Relaxed structures from a DFT study of the reaction SiH2Cl2(g) → SiHCl2* + H* (dissociative adsorption) at the two atoms of one dimer (bare Si and bare Si) on clean Si(001)-2×1, with one Sn atom in the nearest like top site that isn't bonded to the site

They can include metastable forms and reference structures, such as a clean host or a free molecule. Learned potentials proposed many of the starting structures, and made any amorphous part.

A slab (Cl2H34Si112Sn), relaxed in r2SCAN+rVV10 with the first 64 atoms held:
149
Lattice="15.3748 0 0 0 15.3748 0 0 0 25" pbc="T T F"
H 1.922 0.789 6
H 5.766 0.789 6
H 9.609 0.789 6
H 13.453 0.789 6
H 1.922 3.055 6
H 5.766 3.055 6
H 9.609 3.055 6
H 13.453 3.055 6
H 1.922 4.633 6
H 5.766 4.633 6
H 9.609 4.633 6
H 13.453 4.633 6
H 1.922 6.899 6
H 5.766 6.899 6
H 9.609 6.899 6
H 13.453 6.899 6
H 1.922 8.476 6
H 5.766 8.476 6
H 9.609 8.476 6
H 13.453 8.476 6
H 1.922 10.742 6
H 5.766 10.742 6
H 9.609 10.742 6
H 13.453 10.742 6
H 1.922 12.32 6
H 5.766 12.32 6
H 9.609 12.32 6
H 13.453 12.32 6
H 1.922 14.586 6
H 5.766 14.586 6
H 9.609 14.586 6
H 13.453 14.586 6
Si 1.922 1.922 6.968
Si 5.766 1.922 6.968
Si 9.609 1.922 6.968
Si 13.453 1.922 6.968
Si 1.922 5.766 6.968
Si 5.766 5.766 6.968
Si 9.609 5.766 6.968
Si 13.453 5.766 6.968
Si 1.922 9.609 6.968
Si 5.766 9.609 6.968
Si 9.609 9.609 6.968
Si 13.453 9.609 6.968
Si 1.922 13.453 6.968
Si 5.766 13.453 6.968
Si 9.609 13.453 6.968
Si 13.453 13.453 6.968
Si 0 1.922 8.327
Si 3.844 1.922 8.327
Si 7.687 1.922 8.327
Si 11.531 1.922 8.327
Si 0 5.766 8.327
Si 3.844 5.766 8.327
Si 7.687 5.766 8.327
Si 11.531 5.766 8.327
Si 0 9.609 8.327
Si 3.844 9.609 8.327
Si 7.687 9.609 8.327
Si 11.531 9.609 8.327
Si 0 13.453 8.327
Si 3.844 13.453 8.327
Si 7.687 13.453 8.327
Si 11.531 13.453 8.327
Si 7.674 0 9.689
Si 11.584 0.001 9.688
Si 3.869 3.843 9.685
Si 7.627 3.845 9.683
Si 11.548 3.844 9.683
Si 15.314 3.844 9.677
Si 3.909 7.69 9.677
Si 7.681 7.685 9.693
Si 11.585 7.685 9.689
Si 15.36 7.69 9.682
Si 3.857 11.531 9.684
Si 7.619 11.532 9.68
Si 11.544 11.531 9.685
Si 15.308 11.532 9.682
Si 3.905 15.372 9.678
Si 15.359 15.373 9.683
Si 1.953 0 10.94
Si 1.895 3.843 10.931
Si 9.583 3.844 10.941
Si 1.956 7.692 10.936
Si 1.887 11.532 10.94
Si 9.572 11.53 10.938
Si 9.634 0.015 10.966
Si 9.641 7.661 10.977
Si 5.744 3.843 11.146
Si 13.43 3.844 11.132
Si 5.792 7.692 11.133
Si 13.483 7.697 11.132
Si 5.732 11.531 11.139
Si 13.422 11.533 11.14
Si 5.789 15.369 11.132
Si 13.482 15.368 11.132
Si 1.919 1.926 12.264
Si 9.597 1.947 12.288
Si 9.611 5.728 12.311
Si 1.93 5.764 12.254
Si 1.923 9.61 12.268
Si 9.603 9.61 12.272
Si 9.603 13.45 12.275
Si 1.922 13.453 12.268
Si 5.767 1.908 12.539
Si 13.458 1.915 12.527
Si 5.772 5.778 12.54
Si 13.465 5.774 12.528
Si 5.768 9.611 12.546
Si 13.452 9.614 12.548
Si 5.767 13.451 12.548
Si 13.45 13.452 12.551
Si 3.74 1.814 13.794
Si 11.431 1.833 13.759
Si 0.099 2.024 13.793
Si 7.773 1.983 13.811
Si 0.113 5.661 13.779
Si 7.775 5.697 13.82
Si 3.744 5.875 13.792
Si 11.454 5.862 13.792
Si 3.742 9.504 13.801
Si 11.425 9.521 13.802
Si 0.105 9.718 13.803
Si 7.786 9.742 13.812
Si 0.105 13.344 13.802
Si 7.785 13.319 13.815
Si 3.74 13.56 13.801
Si 11.425 13.562 13.811
Si 2.863 3.845 14.53
Si 0.993 7.689 14.526
Si 8.675 7.716 14.489
Si 2.862 11.532 14.54
Si 8.68 15.344 14.49
Si 0.989 15.373 14.532
Si 10.528 11.541 14.551
Si 10.78 3.843 14.754
Si 10.897 0.024 15.231
Si 0.626 3.846 15.24
Si 10.89 7.691 15.223
Si 3.213 0.003 15.255
Si 3.215 7.685 15.252
Si 0.637 11.531 15.259
Si 8.301 11.53 15.289
Sn 8.247 3.837 15.702
H 13.585 6.015 16.305
Cl 12.281 3.493 16.873
Si 13.293 5.22 17.508
H 14.458 4.728 18.253
Cl 12.061 6.239 18.756

A slab (Cl2H34Si112Sn), relaxed in r2SCAN+rVV10 with the first 64 atoms held:
149
Lattice="15.3748 0 0 0 15.3748 0 0 0 25" pbc="T T F"
H 1.922 0.789 6
H 5.766 0.789 6
H 9.609 0.789 6
H 13.453 0.789 6
H 1.922 3.055 6
H 5.766 3.055 6
H 9.609 3.055 6
H 13.453 3.055 6
H 1.922 4.633 6
H 5.766 4.633 6
H 9.609 4.633 6
H 13.453 4.633 6
H 1.922 6.899 6
H 5.766 6.899 6
H 9.609 6.899 6
H 13.453 6.899 6
H 1.922 8.476 6
H 5.766 8.476 6
H 9.609 8.476 6
H 13.453 8.476 6
H 1.922 10.742 6
H 5.766 10.742 6
H 9.609 10.742 6
H 13.453 10.742 6
H 1.922 12.32 6
H 5.766 12.32 6
H 9.609 12.32 6
H 13.453 12.32 6
H 1.922 14.586 6
H 5.766 14.586 6
H 9.609 14.586 6
H 13.453 14.586 6
Si 1.922 1.922 6.968
Si 5.766 1.922 6.968
Si 9.609 1.922 6.968
Si 13.453 1.922 6.968
Si 1.922 5.766 6.968
Si 5.766 5.766 6.968
Si 9.609 5.766 6.968
Si 13.453 5.766 6.968
Si 1.922 9.609 6.968
Si 5.766 9.609 6.968
Si 9.609 9.609 6.968
Si 13.453 9.609 6.968
Si 1.922 13.453 6.968
Si 5.766 13.453 6.968
Si 9.609 13.453 6.968
Si 13.453 13.453 6.968
Si 0 1.922 8.327
Si 3.844 1.922 8.327
Si 7.687 1.922 8.327
Si 11.531 1.922 8.327
Si 0 5.766 8.327
Si 3.844 5.766 8.327
Si 7.687 5.766 8.327
Si 11.531 5.766 8.327
Si 0 9.609 8.327
Si 3.844 9.609 8.327
Si 7.687 9.609 8.327
Si 11.531 9.609 8.327
Si 0 13.453 8.327
Si 3.844 13.453 8.327
Si 7.687 13.453 8.327
Si 11.531 13.453 8.327
Si 7.676 0 9.689
Si 11.586 0.002 9.689
Si 3.866 3.843 9.685
Si 7.626 3.845 9.682
Si 11.55 3.844 9.683
Si 15.315 3.844 9.679
Si 3.907 7.69 9.677
Si 7.679 7.685 9.692
Si 11.586 7.685 9.69
Si 15.361 7.689 9.682
Si 3.856 11.531 9.684
Si 7.618 11.532 9.68
Si 11.544 11.531 9.685
Si 15.308 11.531 9.681
Si 3.907 15.372 9.677
Si 15.36 15.373 9.682
Si 1.895 3.842 10.936
Si 9.583 3.845 10.939
Si 1.955 7.687 10.938
Si 1.887 11.53 10.94
Si 9.572 11.532 10.937
Si 1.954 15.373 10.938
Si 9.636 0.016 10.967
Si 9.64 7.664 10.975
Si 5.742 3.842 11.143
Si 13.431 3.846 11.135
Si 5.791 7.695 11.131
Si 13.484 7.693 11.134
Si 5.731 11.533 11.139
Si 13.422 11.533 11.14
Si 5.79 15.367 11.131
Si 13.484 15.371 11.133
Si 1.925 1.921 12.264
Si 9.601 1.95 12.288
Si 9.609 5.731 12.307
Si 1.926 5.763 12.262
Si 1.92 9.607 12.268
Si 9.603 9.612 12.272
Si 1.92 13.452 12.267
Si 9.606 13.45 12.276
Si 5.767 1.906 12.535
Si 13.465 1.918 12.53
Si 5.765 5.779 12.534
Si 13.468 5.774 12.537
Si 5.762 9.614 12.546
Si 13.454 9.613 12.547
Si 13.452 13.453 12.549
Si 5.767 13.451 12.551
Si 3.744 1.808 13.793
Si 11.436 1.836 13.763
Si 0.109 2.026 13.796
Si 7.773 1.979 13.807
Si 0.114 5.656 13.796
Si 7.767 5.699 13.809
Si 3.744 5.878 13.793
Si 11.451 5.864 13.791
Si 3.737 9.503 13.802
Si 11.426 9.525 13.8
Si 0.104 9.714 13.805
Si 7.781 9.75 13.808
Si 0.105 13.344 13.803
Si 7.788 13.321 13.817
Si 3.737 13.559 13.802
Si 11.429 13.566 13.81
Si 2.87 3.843 14.522
Si 0.994 7.685 14.533
Si 8.66 7.72 14.476
Si 2.849 11.531 14.534
Si 8.686 15.344 14.493
Si 0.992 15.373 14.533
Si 10.537 11.545 14.553
Si 10.758 3.847 14.739
Si 10.903 0.026 15.234
Si 10.871 7.696 15.213
Si 3.216 0.001 15.259
Si 0.647 3.841 15.25
Si 3.218 7.686 15.259
Si 0.626 11.53 15.261
Si 8.31 11.531 15.289
Sn 8.228 3.839 15.69
Cl 12.287 3.542 16.879
Cl 13.836 6.508 17.25
H 11.075 5.93 17.927
Si 12.399 5.298 18.01
H 12.798 4.851 19.353

A slab (Cl2H34Si112Sn), relaxed in r2SCAN+rVV10 with the first 64 atoms held:
149
Lattice="15.3748 0 0 0 15.3748 0 0 0 25" pbc="T T F"
H 1.922 0.789 6
H 5.766 0.789 6
H 9.609 0.789 6
H 13.453 0.789 6
H 1.922 3.055 6
H 5.766 3.055 6
H 9.609 3.055 6
H 13.453 3.055 6
H 1.922 4.633 6
H 5.766 4.633 6
H 9.609 4.633 6
H 13.453 4.633 6
H 1.922 6.899 6
H 5.766 6.899 6
H 9.609 6.899 6
H 13.453 6.899 6
H 1.922 8.476 6
H 5.766 8.476 6
H 9.609 8.476 6
H 13.453 8.476 6
H 1.922 10.742 6
H 5.766 10.742 6
H 9.609 10.742 6
H 13.453 10.742 6
H 1.922 12.32 6
H 5.766 12.32 6
H 9.609 12.32 6
H 13.453 12.32 6
H 1.922 14.586 6
H 5.766 14.586 6
H 9.609 14.586 6
H 13.453 14.586 6
Si 1.922 1.922 6.968
Si 5.766 1.922 6.968
Si 9.609 1.922 6.968
Si 13.453 1.922 6.968
Si 1.922 5.766 6.968
Si 5.766 5.766 6.968
Si 9.609 5.766 6.968
Si 13.453 5.766 6.968
Si 1.922 9.609 6.968
Si 5.766 9.609 6.968
Si 9.609 9.609 6.968
Si 13.453 9.609 6.968
Si 1.922 13.453 6.968
Si 5.766 13.453 6.968
Si 9.609 13.453 6.968
Si 13.453 13.453 6.968
Si 0 1.922 8.327
Si 3.844 1.922 8.327
Si 7.687 1.922 8.327
Si 11.531 1.922 8.327
Si 0 5.766 8.327
Si 3.844 5.766 8.327
Si 7.687 5.766 8.327
Si 11.531 5.766 8.327
Si 0 9.609 8.327
Si 3.844 9.609 8.327
Si 7.687 9.609 8.327
Si 11.531 9.609 8.327
Si 0 13.453 8.327
Si 3.844 13.453 8.327
Si 7.687 13.453 8.327
Si 11.531 13.453 8.327
Si 7.677 0.002 9.693
Si 11.587 0.001 9.689
Si 3.866 3.844 9.687
Si 7.627 3.845 9.687
Si 11.546 3.844 9.686
Si 15.315 3.844 9.678
Si 3.905 7.689 9.676
Si 7.677 7.684 9.691
Si 11.589 7.684 9.687
Si 15.361 7.689 9.681
Si 3.858 11.531 9.683
Si 7.621 11.531 9.681
Si 11.547 11.534 9.682
Si 15.309 11.532 9.68
Si 3.905 15.371 9.676
Si 15.36 15.373 9.682
Si 1.954 -0.001 10.937
Si 1.894 3.845 10.938
Si 1.954 7.689 10.937
Si 1.888 11.533 10.938
Si 9.578 11.538 10.933
Si 9.64 0.022 10.972
Si 9.582 3.852 10.951
Si 9.642 7.666 10.967
Si 5.741 3.844 11.149
Si 13.429 3.843 11.131
Si 5.787 7.69 11.13
Si 13.485 7.693 11.13
Si 5.733 11.529 11.139
Si 13.423 11.533 11.137
Si 5.787 15.365 11.131
Si 13.484 15.368 11.133
Si 1.923 1.922 12.263
Si 9.6 1.956 12.305
Si 9.595 5.741 12.317
Si 1.923 5.767 12.264
Si 1.917 9.611 12.264
Si 9.613 9.616 12.254
Si 1.919 13.454 12.266
Si 9.601 13.454 12.278
Si 5.756 1.903 12.536
Si 13.466 1.916 12.529
Si 5.761 5.782 12.545
Si 13.46 5.77 12.527
Si 5.764 9.607 12.543
Si 13.447 9.613 12.541
Si 5.763 13.447 12.55
Si 13.451 13.451 12.549
Si 3.736 1.81 13.799
Si 11.458 1.832 13.797
Si 0.108 2.027 13.795
Si 7.759 1.962 13.806
Si 0.103 5.654 13.79
Si 7.763 5.702 13.824
Si 3.736 5.877 13.801
Si 11.459 5.873 13.804
Si 3.734 9.505 13.797
Si 11.422 9.499 13.795
Si 0.097 9.722 13.795
Si 7.806 9.719 13.769
Si 0.104 13.345 13.802
Si 7.779 13.305 13.819
Si 3.734 13.561 13.802
Si 11.425 13.553 13.807
Si 2.856 3.843 14.531
Si 0.969 7.688 14.522
Si 2.847 11.533 14.532
Si 10.538 11.523 14.539
Si 8.673 15.329 14.499
Si 0.99 15.373 14.535
Si 10.672 3.852 14.618
Si 8.646 7.709 14.602
Si 10.892 0.007 15.238
Si 3.187 7.692 15.247
Si 3.214 0 15.263
Si 0.629 3.843 15.252
Si 10.932 7.689 15.276
Si 0.624 11.529 15.261
Si 8.31 11.497 15.266
Sn 8.216 3.823 15.68
H 8.004 7.778 16.403
H 5.873 8.998 16.417
Si 6.785 8.177 17.227
Cl 5.906 6.431 17.762
Cl 7.488 9.185 18.831
